Relaxed point defects in Ag2HgGeS4 (Pc)

Each is one defect in a periodic cell, named by the atoms that it adds and removes. Nearby atoms may have rearranged, and its site needn't be the most stable one. Unless it was free, the lattice is the bulk crystal's, which may come from another functional.

S in place of one Ag atom (Ag11Ge6Hg6S25, charge +1), loosely relaxed in r2SCAN:
48
Lattice="-6.6617 6.9279 -0.0124 -6.6932 0 -8.0434 -6.6302 -6.9279 8.0185" pbc="T T T"
Hg -10.116 2.161 -6.37
Ag -13.647 4.734 -5.909
Ge -13.401 1.283 -4.116
S -8.971 1.364 -4.111
Ag -10.001 -0.974 -3.963
S -5.958 -0.869 -3.966
Ag -10.059 5.87 -4.006
Ge -6.788 1.184 -3.865
Hg -7.237 4.792 -2.48
Hg -13.534 -2.216 -2.233
Ag -16.918 2.233 -2.191
S -12.701 2.269 -2.242
S -6.076 2.401 -2.131
Hg -6.812 -2.212 -1.976
Ag -10.254 1.997 -2.041
S -9.341 -2.326 -1.882
S -9.577 4.516 -1.839
S -15.718 0.888 -0.306
S -2.524 0.745 -0.168
Ag -13.135 0.872 -0.167
S -9.241 0.787 -0.106
S -12.274 -1.472 -0.031
Ge -10.053 -1.289 -0.04
Ge -3.482 -1.228 0.012
Ag -6.684 1.103 0.012
S -5.706 -1.251 0.094
Ge -16.572 -1.111 0.089
S -18.868 -0.745 0.395
S -12.612 -5.68 0.589
Hg -9.364 -4.614 1.687
Hg -10.098 2.197 1.825
S -15.889 -2.256 1.884
S -9.322 -2.154 1.91
S -2.755 -2.242 1.871
Ag -13.338 -2.44 2.04
S -12.673 2.188 2.013
Ag -6.775 -2.301 2.131
S -5.965 2.374 2.109
S -12.22 -4.78 2.451
S -5.867 -0.784 3.938
Ge -13.347 1.231 3.921
S -8.937 1.265 3.923
S -8.924 -5.675 3.955
S -12.498 -0.874 3.959
Ag -9.92 -1.061 4.214
S -6.015 -4.656 5.742
Ag -10.205 -4.825 5.996
S -9.399 -2.336 6.314

S in place of one Hg atom (Ag12Ge6Hg5S25, charge +1, atomic moments summing to 0.7 μB), relaxed in r2SCAN:
48
Lattice="-6.6617 6.9279 -0.0124 -6.6932 0 -8.0434 -6.6302 -6.9279 8.0185" pbc="T T T"
Hg -10.168 1.982 -6.165
Ag -13.51 4.685 -6.051
S -5.992 -0.793 -4.141
Ge -6.796 1.302 -4.115
Ge -13.402 1.29 -4.007
S -9.029 1.268 -4.004
Ag -10.189 5.697 -3.963
Ag -10.044 -1.069 -3.901
S -5.993 2.257 -2.237
S -12.687 2.375 -2.19
Hg -6.735 4.715 -2.152
Hg -6.873 -2.06 -2.12
Hg -13.329 -2.149 -2.033
Ag -10.217 2.236 -2.006
S -9.284 4.622 -1.88
S -9.377 -2.297 -1.76
Ag -16.786 2.162 -1.746
S -2.569 0.864 -0.209
Ge -3.369 -1.226 -0.054
S -9.232 0.912 -0.088
Ge -16.717 -1.449 0.007
S -5.596 -1.283 -0.018
Ag -6.67 1.037 -0.045
Ag -13.047 1.168 -0.006
S -5.601 5.644 -0.012
Ag -13.32 -5.89 0.098
S -12.271 -1.239 0.096
Ge -10.016 -1.178 0.092
S -15.697 0.666 0.18
S -9.624 -5.242 1.898
S -16.031 -2.406 1.882
S -2.658 -2.152 1.858
S -9.323 -2.141 1.934
Hg -9.959 2.262 1.916
Ag -6.884 -2.022 2.012
S -12.698 -4.577 2.109
Ag -13.549 -2.231 2.063
S -6.017 2.266 2.142
S -12.57 2.446 2.142
S -8.87 -5.89 3.729
S -12.485 -0.81 3.894
Ge -13.18 1.288 3.917
Ag -9.935 -0.928 4.036
S -5.899 -0.792 3.985
S -8.947 1.412 4.138
Ag -10.106 -4.777 5.758
S -5.981 -4.687 5.874
S -9.247 -2.297 6.145

S in place of one Ge atom (Ag12Ge5Hg6S25, charge +2), loosely relaxed in r2SCAN:
48
Lattice="-6.6617 6.9279 -0.0124 -6.6932 0 -8.0434 -6.6302 -6.9279 8.0185" pbc="T T T"
Hg -10.231 2.274 -6.361
Ag -13.53 4.787 -5.79
Ge -13.371 1.236 -4.076
S -6.679 1.243 -4.062
S -8.763 1.305 -4.098
Ag -9.934 -0.965 -3.997
S -5.978 -0.666 -3.965
Ag -10.067 5.9 -4.008
S -6.065 2.319 -2.372
S -12.512 2.217 -2.237
Hg -13.455 -2.152 -2.125
Ag -10.018 2.099 -2.066
Ag -16.91 2.177 -2.05
Hg -6.917 5.138 -2.025
S -9.352 -2.322 -1.879
S -9.368 4.631 -1.877
Hg -6.87 -2.465 -1.681
S -15.855 0.766 -0.197
S -9.204 0.793 -0.058
S -2.541 0.815 -0.082
Ag -6.629 1.192 -0.13
Ag -13.283 -5.976 0.039
S -12.279 -1.359 0.043
Ge -16.69 -1.302 -0.028
Ge -10.051 -1.271 -0.012
Ge -3.384 -1.263 0.014
S -5.623 -1.154 0.046
Ag -13.266 1.002 -0.042
S -5.608 5.52 0.11
Hg -9.633 -4.687 1.759
S -15.961 -2.257 1.873
S -9.308 -2.212 1.892
Hg -10.086 2.144 1.908
S -9.328 4.662 1.852
Ag -13.418 -2.347 2.068
Ag -6.777 -2.18 2.07
S -12.638 2.301 2.124
S -6.038 2.348 2.121
S -12.593 -4.751 2.274
S -12.522 -0.817 3.926
S -8.921 -5.653 4.003
S -5.801 -0.813 3.96
Ge -13.338 1.268 3.981
S -8.897 1.282 4.029
Ag -9.962 -1.044 4.127
S -6.017 -4.67 5.891
Ag -10.234 -4.797 5.987
S -9.305 -2.383 6.188

S in place of one Ge atom (Ag12Ge5Hg6S25, charge +1, atomic moments summing to 0.7 μB), loosely relaxed in r2SCAN:
48
Lattice="-6.6617 6.9279 -0.0124 -6.6932 0 -8.0434 -6.6302 -6.9279 8.0185" pbc="T T T"
Hg -10.265 2.025 -5.99
Ag -13.469 4.836 -5.839
S -6.536 1.172 -4.157
Ag -10.003 -0.828 -4.078
Ge -13.462 1.269 -4.12
S -5.728 -0.692 -4.026
Ag -9.818 5.778 -4.038
S -9.214 1.501 -3.839
S -5.922 2.285 -2.358
S -12.74 2.312 -2.254
Hg -13.466 -2.137 -2.124
Hg -6.808 4.82 -2.08
Ag -16.865 2.216 -2.009
S -9.386 -2.254 -1.93
Hg -6.897 -2.204 -1.824
Ag -10.355 2.123 -1.753
S -9.331 4.58 -1.827
S -15.833 0.753 -0.189
Ag -6.594 1.176 -0.186
Ag -13.236 0.998 -0.073
Ag -13.305 -5.944 0.017
S -12.282 -1.363 0.048
Ge -16.677 -1.317 -0.033
Ge -10.055 -1.269 -0.021
S -5.58 -1.183 0.041
Ge -3.326 -1.219 -0.003
S -9.178 0.785 -0.015
S -2.558 0.869 -0.01
S -5.602 5.58 0.053
Hg -9.694 -4.753 1.79
S -15.971 -2.353 1.799
S -9.295 -2.256 1.848
Hg -10.077 2.241 1.898
S -9.3 4.729 1.879
Ag -6.775 -2.204 2.046
Ag -13.478 -2.358 2.062
S -12.637 2.279 2.114
S -6.11 2.35 2.07
S -12.435 -4.752 2.222
S -12.519 -0.851 3.918
S -5.896 -0.785 3.939
S -8.874 -5.686 4.014
Ge -13.302 1.239 3.99
S -8.986 1.274 4.005
Ag -9.973 -1.076 4.052
S -5.981 -4.652 5.875
Ag -10.113 -4.788 6.014
S -9.302 -2.352 6.146

Ag in place of one S atom (Ag13Ge6Hg6S23, charge +1), loosely relaxed in r2SCAN:
48
Lattice="-6.6617 6.9279 -0.0124 -6.6932 0 -8.0434 -6.6302 -6.9279 8.0185" pbc="T T T"
S -12.323 5.657 -7.908
Hg -10.222 2.091 -5.878
Ag -13.544 4.788 -5.8
S -5.821 -0.558 -4.161
Ge -6.521 1.633 -4.187
Ag -9.911 -0.839 -3.979
Ge -13.39 1.306 -4.026
S -8.805 1.462 -3.966
Ag -9.975 5.974 -3.942
Hg -13.539 -2.025 -2.196
Hg -6.667 -1.867 -2.198
Ag -16.706 2.399 -2.172
S -12.715 2.392 -2.194
Ag -10.215 2.142 -1.95
S -6.127 2.2 -1.999
S -9.246 -2.187 -1.875
Hg -6.829 4.629 -1.909
S -9.385 4.633 -1.829
Ag -3.704 2.096 -1.717
S -15.881 0.733 -0.355
Ag -13.182 0.909 -0.15
Ge -16.739 -1.339 -0.085
S -12.318 -1.487 0.037
Ge -10.075 -1.313 0
S -9.296 0.77 0.002
S -5.635 -1.429 0.116
Ge -3.406 -1.278 0.06
S -2.579 0.802 0.093
Ag -6.732 0.854 0.149
S -9.484 -2.507 1.815
S -16.032 -2.249 1.825
Hg -9.325 -5.512 1.93
Hg -10.076 2.231 1.923
S -9.333 4.674 1.929
Ag -13.696 -1.693 2.124
S -12.679 2.215 2.114
S -6.032 2.337 2.139
Ag -6.934 -2.275 2.207
Ag -11.674 -3.736 2.463
S -5.815 -0.758 3.929
Ag -9.895 -1.211 3.968
S -8.925 1.161 3.988
S -12.511 -0.833 4.107
Ge -13.224 1.285 4.071
S -8.83 -5.483 4.256
S -5.85 -4.512 5.857
S -9.342 -2.435 6.147
Ag -6.776 -6.112 7.526

Ag in place of one S atom (Ag13Ge6Hg6S23, charge +3), loosely relaxed in r2SCAN:
48
Lattice="-6.6617 6.9279 -0.0124 -6.6932 0 -8.0434 -6.6302 -6.9279 8.0185" pbc="T T T"
S -12.325 5.643 -7.832
Hg -10.172 2.222 -6.276
S -12.645 2.366 -5.79
Ag -13.648 4.709 -5.849
Ag -10.025 -1.043 -3.993
S -5.892 -0.838 -4.013
Ge -13.365 1.253 -3.985
S -9.004 1.288 -4.021
Ag -9.981 5.978 -3.933
Ge -6.905 1.033 -3.731
S -5.721 2.69 -2.974
Hg -13.638 -2.034 -2.167
Ag -16.895 2.17 -2.101
S -12.648 2.153 -2.074
Hg -6.863 -2.404 -2.035
Ag -10.175 2.162 -1.95
S -9.36 -2.35 -1.919
Ag -3.57 1.957 -1.899
S -9.379 4.597 -1.868
Hg -6.934 4.898 -1.82
S -15.81 0.675 -0.344
Ge -10.046 -1.325 -0.063
S -5.622 -1.291 -0.09
S -9.205 0.743 -0.101
S -12.251 -1.641 0.032
Ge -16.724 -1.334 0.023
Ge -3.406 -1.302 0.024
Ag -13.194 0.707 0.015
S -2.526 0.77 -0.022
Ag -6.822 0.697 0.653
Hg -9.331 -4.795 1.584
S -9.259 -2.265 1.844
Hg -10.136 2.15 1.783
S -15.997 -2.246 1.927
S -9.406 4.63 1.88
Ag -6.668 -2.179 2.04
S -12.676 2.247 2.04
Ag -13.624 -1.687 2.07
Ag -11.195 -3.076 3.175
S -8.886 1.406 3.937
S -8.898 -5.572 3.962
S -5.873 -0.82 3.976
Ge -13.32 1.327 3.972
S -12.541 -0.766 4.105
Ag -10.009 -0.706 4.521
S -5.972 -4.501 5.783
S -9.394 -2.458 6.243
Ag -6.68 -6.103 7.516

Ag in place of one S atom (Ag13Ge6Hg6S23, charge -1), relaxed in r2SCAN:
48
Lattice="-6.6617 6.9279 -0.0124 -6.6932 0 -8.0434 -6.6302 -6.9279 8.0185" pbc="T T T"
Ag -13.362 4.758 -5.876
Hg -10.181 1.784 -5.771
S -5.796 -0.63 -4.111
Ge -6.74 1.514 -4.129
Ag -9.997 -1.262 -4.028
Ge -13.35 1.244 -3.971
Ag -9.925 6.178 -3.783
S -8.993 1.057 -3.717
Hg -6.738 -1.987 -2.237
S -12.668 2.346 -2.154
Hg -13.438 -2.22 -2.101
S -5.924 2.181 -2.067
Hg -6.586 4.609 -2.073
Ag -10.19 2.261 -1.866
S -9.203 4.637 -1.879
S -9.243 -2.36 -1.828
Ag -16.615 2.074 -1.737
Ag -13.324 -6.037 -0.149
Ge -16.562 -1.39 -0.065
S -5.492 -1.409 0.031
S -12.189 -1.277 -0.046
Ge -9.945 -1.284 0.02
Ge -3.26 -1.318 0.014
S -9.135 0.798 -0.014
S -2.519 0.809 0.05
Ag -13.221 1.061 0.015
S -15.723 0.635 0.144
Ag -6.57 0.9 0.064
S -5.484 5.561 0.051
Hg -11.191 -4.603 1.068
Ag -13.757 -3.973 1.772
S -15.887 -2.502 1.797
S -9.334 -2.451 1.789
S -9.17 4.575 1.837
Ag -6.882 -2.174 2.049
Ag -13.756 -1.175 1.977
Hg -10.043 2.064 1.999
S -12.532 2.339 2.143
S -5.962 2.264 2.195
S -8.826 -5.461 3.764
Ag -9.842 -1.151 3.897
S -12.448 -0.758 4.024
S -5.854 -0.836 3.962
Ge -13.314 1.32 4.007
S -8.886 1.235 4.125
S -5.799 -4.629 5.825
Ag -10.031 -4.982 5.928
S -9.271 -2.432 6.093

Ag in place of one S atom (Ag13Ge6Hg6S23, charge -3), loosely relaxed in r2SCAN:
48
Lattice="-6.6617 6.9279 -0.0124 -6.6932 0 -8.0434 -6.6302 -6.9279 8.0185" pbc="T T T"
S -12.404 5.893 -8.007
Hg -9.904 2.153 -5.974
Ag -13.446 4.717 -5.935
S -5.892 -0.62 -4.125
Ge -13.299 1.215 -4.088
Ge -6.872 1.488 -4.08
Ag -10.255 -1.248 -3.954
S -12.734 -0.858 -3.771
S -9.129 1.064 -3.834
Ag -10.001 6.253 -3.819
Hg -6.744 -2.027 -2.26
S -12.683 2.368 -2.248
Hg -6.613 4.666 -2.052
Ag -3.504 1.855 -2.046
S -6.041 2.186 -2.05
Ag -10.209 2.269 -1.895
S -9.279 4.673 -1.89
S -9.22 -2.289 -1.779
Ag -16.584 2.168 -1.78
Ag -12.383 -5.574 -0.575
Hg -14.276 -3.513 -0.629
Ag -13.077 0.78 -0.289
S -12.052 -1.466 -0.11
Ge -16.787 -1.285 -0.094
S -15.628 0.581 -0.131
S -9.13 0.894 -0.053
S -5.568 -1.442 0.031
Ge -3.348 -1.311 0.029
S -2.505 0.733 0.017
Ge -9.882 -1.214 0.109
Ag -6.581 0.875 0.136
Hg -10.568 -4.632 1.571
Ag -13.236 -4.309 1.782
Ag -13.764 -1.511 1.77
S -16.217 -2.159 1.922
S -9.07 -2.172 1.905
S -12.651 2.171 1.866
S -9.281 4.594 1.87
Hg -10.153 2.079 1.987
S -5.876 2.288 2.127
Ag -6.54 -2.219 2.259
S -8.801 -5.406 3.83
S -12.527 -0.841 3.895
Ge -13.26 1.292 3.864
Ag -9.872 -0.976 4.003
S -8.854 1.38 4.039
S -5.567 -4.292 5.271
S -9.639 -2.437 6.117

Ag in place of one S atom (Ag13Ge6Hg6S23, charge +2, atomic moments summing to 0.7 μB), loosely relaxed in r2SCAN:
48
Lattice="-6.6617 6.9279 -0.0124 -6.6932 0 -8.0434 -6.6302 -6.9279 8.0185" pbc="T T T"
Hg -10.163 2.074 -5.908
Ag -13.555 4.711 -5.818
Ge -6.814 1.235 -4.469
S -5.835 -0.751 -4.079
Ag -9.984 -1.047 -4.023
S -12.552 -0.791 -4.031
Ge -13.39 1.277 -3.985
S -8.971 1.27 -3.857
Ag -9.964 5.969 -3.928
S -5.69 2.663 -3.082
Hg -6.858 -2.169 -2.26
Hg -13.609 -2.063 -2.141
Ag -16.875 2.179 -2.092
S -12.722 2.272 -2.106
S -9.355 -2.349 -1.909
Ag -3.655 1.941 -1.855
Ag -10.252 2.209 -1.872
S -9.364 4.624 -1.85
Hg -6.886 4.566 -1.831
S -15.856 0.664 -0.302
S -5.598 -1.428 -0.087
Ge -10.039 -1.303 -0.073
S -9.185 0.763 -0.097
S -12.252 -1.553 0.049
Ge -3.387 -1.278 0.042
Ag -13.234 0.786 -0.022
S -2.614 0.822 0.047
Ge -16.742 -1.374 0.054
S -5.652 5.582 0.142
Ag -6.777 0.587 0.607
Hg -9.368 -4.83 1.653
S -9.247 -2.267 1.817
Hg -10.14 2.173 1.784
S -15.998 -2.294 1.932
S -9.337 4.627 1.874
Ag -6.674 -2.151 2.087
Ag -13.645 -1.68 2.084
S -12.68 2.274 2.066
S -5.983 2.309 2.202
Ag -11.146 -3.008 3.189
S -8.916 1.374 3.928
S -8.883 -5.552 4.02
Ge -13.303 1.325 4
S -12.569 -0.768 4.133
Ag -10.064 -0.696 4.621
S -5.97 -4.534 5.841
S -9.379 -2.479 6.269
Ag -6.789 -6.177 7.535

Ag in place of one S atom (Ag13Ge6Hg6S23, charge -2, atomic moments summing to 0.7 μB), loosely relaxed in r2SCAN:
48
Lattice="-6.6617 6.9279 -0.0124 -6.6932 0 -8.0434 -6.6302 -6.9279 8.0185" pbc="T T T"
Hg -9.983 2.1 -5.979
Ag -13.466 4.767 -5.94
S -5.894 -0.689 -4.069
Ge -13.293 1.208 -4.085
Ge -6.765 1.436 -4.061
Ag -10.186 -1.139 -3.956
S -12.684 -0.864 -3.875
S -9.042 1.142 -3.83
Ag -10.02 6.2 -3.792
Hg -6.738 -2.106 -2.181
S -12.654 2.333 -2.239
S -5.989 2.207 -2.053
Hg -6.672 4.663 -2.071
Ag -10.179 2.249 -1.887
S -9.282 4.656 -1.858
S -9.229 -2.289 -1.819
Ag -16.626 2.155 -1.845
Ag -12.375 -5.639 -0.573
Hg -14.129 -3.51 -0.64
S -12.115 -1.355 -0.215
Ag -13.19 0.871 -0.198
S -15.726 0.664 -0.067
Ge -16.752 -1.306 -0.026
Ge -3.349 -1.295 0.048
Ge -9.939 -1.222 0.042
S -2.479 0.746 0.027
S -9.133 0.86 -0.014
S -5.67 5.819 0.028
S -5.575 -1.393 0.051
Ag -6.585 0.936 0.134
Hg -10.599 -4.59 1.494
Ag -13.321 -4.399 1.743
Ag -13.677 -1.546 1.76
S -9.211 -2.276 1.862
S -16.115 -2.188 1.949
S -12.652 2.225 1.876
S -9.281 4.627 1.893
Hg -10.138 2.133 1.977
S -5.896 2.34 2.144
Ag -6.691 -2.203 2.204
S -8.836 -5.452 3.816
Ge -13.289 1.302 3.841
S -12.519 -0.823 3.912
Ag -9.869 -1.02 3.995
S -8.853 1.333 4.013
S -5.627 -4.304 5.301
Ag -10.097 -5.051 5.981
S -9.457 -2.407 6.176

Hg in place of one S atom (Ag12Ge6Hg7S23, charge +2), relaxed in r2SCAN:
48
Lattice="-6.6617 6.9279 -0.0124 -6.6932 0 -8.0434 -6.6302 -6.9279 8.0185" pbc="T T T"
S -12.316 5.615 -7.914
Hg -10.153 2.125 -6.106
Ag -13.555 4.741 -5.862
S -5.863 -0.774 -4.057
Ge -13.375 1.257 -4.05
S -8.987 1.258 -3.958
Ag -10.018 -1.084 -3.944
Ag -9.976 5.971 -3.94
Ge -6.8 1.202 -3.819
Hg -13.576 -2.05 -2.192
S -12.666 2.234 -2.159
Hg -6.713 -2.219 -2.065
Ag -16.813 2.214 -2.058
S -6 2.27 -2.073
Ag -10.179 2.223 -1.954
Hg -6.813 4.762 -2.009
S -9.339 4.635 -1.857
S -9.267 -2.322 -1.849
Ag -13.343 -6.082 -0.48
S -15.818 0.713 -0.241
S -9.233 0.806 -0.074
Ag -13.199 0.857 -0.059
S -12.248 -1.505 0
Ge -16.72 -1.324 0.004
Ge -10.015 -1.276 -0.028
S -5.587 -1.264 0.028
Ge -3.357 -1.268 0.028
S -2.508 0.817 -0.002
Ag -6.707 1.008 0.136
Hg -9.47 -4.663 1.644
Hg -12.603 -4.465 1.897
S -16.016 -2.275 1.902
S -9.313 -2.207 1.911
Hg -10.072 2.188 1.9
S -9.329 4.665 1.886
Ag -6.785 -2.245 2.041
Ag -13.656 -1.71 2.03
S -12.639 2.227 2.078
S -5.969 2.342 2.17
S -5.848 -0.813 3.925
S -8.897 -5.571 3.975
S -12.512 -0.815 4.026
Ge -13.317 1.277 3.985
S -8.907 1.264 3.993
Ag -9.949 -1.046 4.137
S -5.923 -4.526 5.782
Ag -10.147 -4.866 6.062
S -9.351 -2.398 6.205

Hg in place of one S atom (Ag12Ge6Hg7S23, charge -2), loosely relaxed in r2SCAN:
48
Lattice="-6.6617 6.9279 -0.0124 -6.6932 0 -8.0434 -6.6302 -6.9279 8.0185" pbc="T T T"
Hg -10.065 2.087 -5.891
Ag -13.424 4.733 -5.905
Ge -6.673 1.408 -4.179
Ag -9.984 -1.133 -4.09
S -5.826 -0.79 -4.063
S -12.55 -0.813 -3.994
Ge -13.347 1.264 -3.964
Ag -9.938 6.04 -3.971
S -9.004 1.176 -3.847
Hg -6.803 -2.12 -2.233
S -12.664 2.301 -2.116
Hg -6.564 4.466 -2.097
Hg -13.439 -2.255 -2.009
Ag -3.562 1.919 -2.017
Ag -10.175 2.339 -1.976
S -9.331 -2.292 -1.903
S -6.105 1.981 -1.921
S -9.192 4.692 -1.899
Ag -16.701 2.157 -1.679
S -9.197 0.934 -0.068
S -5.493 -1.449 -0.026
Ge -16.588 -1.271 0.018
Ge -3.279 -1.296 -0.009
Ge -9.932 -1.17 -0.047
S -12.188 -1.142 -0.044
S -2.547 0.82 0.023
Ag -13.423 1.094 0.036
S -5.515 5.521 0.039
S -15.894 0.781 0.226
Ag -6.674 0.779 0.265
Hg -11.816 -4.409 0.986
S -9.167 -2.251 1.678
S -9.219 4.595 1.823
S -15.912 -2.348 1.886
Ag -13.474 -1.975 1.944
Hg -10.139 2.084 1.997
Ag -6.759 -2.034 2.074
S -12.624 2.372 2.1
S -5.951 2.263 2.21
Hg -11.137 -3.491 3.614
S -8.94 -5.48 3.81
Ag -9.814 -0.978 3.912
Ge -13.424 1.295 3.921
S -12.536 -0.796 3.982
S -8.894 1.364 4.14
S -5.857 -4.657 5.739
S -9.258 -2.369 6.211
Ag -6.725 -6.211 7.614

Hg in place of one S atom (Ag12Ge6Hg7S23, charge -4), loosely relaxed in r2SCAN:
48
Lattice="-6.6617 6.9279 -0.0124 -6.6932 0 -8.0434 -6.6302 -6.9279 8.0185" pbc="T T T"
S -12.237 5.735 -7.968
Hg -10.593 2.301 -5.891
Ag -13.528 4.949 -5.867
Ge -13.657 1.179 -4.147
Ag -9.556 5.526 -4.025
Ge -6.778 0.879 -3.875
S -9.29 1.918 -3.883
S -12.092 5.55 -3.919
Ag -9.995 -0.539 -3.708
S -5.389 2.401 -2.535
Hg -7.204 -2.171 -2.447
Ag -16.827 1.938 -2.21
S -13.077 2.054 -2.179
Hg -13.306 -1.961 -2.127
Ag -10.661 2.681 -1.961
S -9.572 -2.429 -1.889
Hg -6.67 4.369 -1.813
S -9.116 4.754 -1.561
Hg -8.3 0.78 -1.167
Ag -5.721 1.286 -0.306
Ag -13.26 -5.772 -0.169
Ge -16.635 -1.171 -0.075
S -5.444 -1.262 -0.046
S -15.896 0.916 -0.048
S -12.337 -1.677 0.131
Ge -10.022 -1.145 0.096
Ag -13.275 0.662 0.133
Ge -3.253 -1.138 0.295
S -2.507 0.963 0.298
Hg -10.076 2.18 0.805
S -15.862 -2.359 1.613
Ag -6.756 -2.361 1.828
S -9.284 -2.443 1.89
S -6.373 2.28 1.984
S -12.719 -4.903 2.144
Hg -10.245 -4.78 2.077
S -12.688 2.153 2.128
S -2.646 -2.029 2.208
Ag -13.399 -2.469 2.349
S -9.135 1.293 3.623
S -5.954 -0.822 3.771
Ag -10.084 -1.021 3.867
Ge -13.408 1.184 3.943
S -8.969 -5.836 4.1
S -12.618 -0.9 4.103
S -6 -4.608 5.745
S -9.24 -2.113 6.051
Ag -9.564 -4.623 6.289

Hg in place of one S atom (Ag12Ge6Hg7S23, charge +1, atomic moments summing to 0.7 μB), relaxed in r2SCAN:
48
Lattice="-6.6617 6.9279 -0.0124 -6.6932 0 -8.0434 -6.6302 -6.9279 8.0185" pbc="T T T"
S -12.308 5.627 -7.908
Hg -10.123 2.082 -6.001
Ag -13.532 4.755 -5.835
S -5.898 -0.729 -4.029
Ge -13.373 1.27 -4.033
Ge -6.77 1.355 -3.958
Ag -9.987 -1.108 -3.947
S -9.016 1.237 -3.896
Ag -10.024 5.976 -3.94
Hg -13.586 -2.053 -2.186
Hg -6.705 -2.166 -2.103
S -12.7 2.256 -2.137
Ag -16.822 2.203 -2.044
S -6.023 2.243 -2.023
Hg -6.778 4.683 -1.988
Ag -10.213 2.247 -1.939
S -9.329 4.65 -1.855
S -9.266 -2.339 -1.83
S -15.789 0.691 -0.256
S -9.236 0.811 -0.074
S -12.236 -1.487 -0.004
Ge -16.713 -1.332 0.004
Ge -10.003 -1.275 -0.021
S -5.579 -1.28 0.043
Ge -3.352 -1.262 0.029
Ag -13.203 0.848 -0.046
S -2.52 0.825 0.011
Ag -6.698 1.002 0.143
Hg -9.558 -4.674 1.624
Hg -12.481 -4.48 1.712
S -16.01 -2.283 1.899
S -9.28 -2.196 1.906
Hg -10.074 2.18 1.9
S -9.313 4.652 1.88
Ag -13.642 -1.735 2.026
Ag -6.758 -2.235 2.063
S -12.645 2.231 2.068
S -5.965 2.337 2.183
S -8.916 -5.565 3.96
S -12.537 -0.818 4.04
S -5.839 -0.802 3.951
Ge -13.339 1.273 3.967
S -8.91 1.26 3.999
Ag -9.971 -1.051 4.127
S -5.932 -4.532 5.753
Ag -10.178 -4.888 6.059
S -9.359 -2.414 6.199
Ag -6.667 -6.088 7.546

Hg in place of one S atom (Ag12Ge6Hg7S23, charge -1, atomic moments summing to 0.7 μB), loosely relaxed in r2SCAN:
48
Lattice="-6.6617 6.9279 -0.0124 -6.6932 0 -8.0434 -6.6302 -6.9279 8.0185" pbc="T T T"
Hg -10.049 2.119 -5.966
Ag -13.435 4.753 -5.848
S -5.804 -0.693 -4.052
Ag -9.964 -1.063 -4.047
S -12.525 -0.81 -4.016
Ge -13.342 1.263 -3.964
Ag -9.913 6.009 -3.976
S -8.891 1.242 -3.912
Ge -6.586 1.47 -3.94
Hg -6.778 -2.104 -2.227
Hg -13.439 -2.255 -2.056
S -12.646 2.321 -2.129
Ag -10.152 2.258 -2
Hg -6.641 4.598 -2.038
S -9.31 -2.285 -1.873
S -9.243 4.656 -1.89
S -6.045 2.105 -1.784
Ag -16.685 2.156 -1.714
S -12.205 -1.163 -0.057
S -9.189 0.893 -0.055
S -5.532 -1.452 -0.001
Ge -3.314 -1.308 0.002
Ge -16.592 -1.245 0.005
Ge -9.957 -1.197 -0.011
S -2.59 0.81 -0.019
Ag -13.412 1.094 -0.001
S -5.517 5.537 0.091
S -15.89 0.802 0.211
Ag -6.671 0.791 0.318
Hg -11.899 -4.452 0.869
S -9.223 -2.293 1.751
S -9.233 4.624 1.848
S -15.918 -2.33 1.871
Ag -13.489 -1.962 1.929
Hg -10.091 2.101 2.002
Ag -6.782 -2.099 2.095
S -12.597 2.334 2.078
S -5.934 2.296 2.234
Hg -11.194 -3.607 3.472
S -8.92 -5.52 3.777
Ge -13.399 1.286 3.898
Ag -9.858 -1.076 3.98
S -12.538 -0.828 3.973
S -8.889 1.3 4.131
S -5.85 -4.671 5.718
Ag -10.156 -4.955 5.926
S -9.268 -2.37 6.198
Ag -6.795 -6.273 7.519

Hg in place of one S atom (Ag12Ge6Hg7S23, charge -3, atomic moments summing to 0.7 μB), relaxed in r2SCAN:
48
Lattice="-6.6617 6.9279 -0.0124 -6.6932 0 -8.0434 -6.6302 -6.9279 8.0185" pbc="T T T"
S -12.256 5.683 -7.919
Hg -10.321 2.155 -6.092
Ag -13.625 4.9 -5.894
Ge -13.538 1.228 -4.099
S -9.169 1.489 -3.998
Ag -9.936 5.738 -4.036
S -5.775 -0.993 -3.945
Ag -9.972 -0.938 -3.775
Ge -6.761 1.148 -3.762
S -5.534 2.544 -2.307
Hg -13.34 -2.041 -2.169
Ag -16.848 1.889 -2.226
S -12.88 2.139 -2.151
Hg -7.056 -2.202 -2.136
Ag -10.426 2.44 -2.021
Hg -6.732 4.751 -1.961
S -9.519 -2.546 -1.837
S -9.24 4.71 -1.778
Hg -8.263 0.624 -1.142
S -15.906 0.878 -0.052
Ag -5.785 1.334 -0.125
Ag -13.21 -5.815 -0.044
Ge -16.652 -1.208 -0.023
S -5.54 -1.238 -0.011
S -12.355 -1.562 0.067
Ge -10.025 -1.178 0.083
Ge -3.313 -1.249 0.144
Ag -13.318 0.79 0.137
S -2.465 0.824 0.08
Hg -10.091 2.052 0.769
S -15.95 -2.316 1.771
S -9.325 -2.419 1.94
Ag -6.815 -2.342 1.937
Hg -10.215 -4.78 2.012
S -2.709 -2.205 2.016
S -6.139 2.399 2.139
S -12.73 -4.801 2.243
Ag -13.453 -2.368 2.181
S -12.626 2.209 2.152
S -9.008 1.337 3.637
S -5.894 -0.798 3.815
Ag -10.004 -0.97 3.945
Ge -13.389 1.227 3.948
S -12.566 -0.85 3.981
S -8.951 -5.773 4.065
S -5.998 -4.646 5.802
S -9.256 -2.155 6.118
Ag -9.682 -4.626 6.191
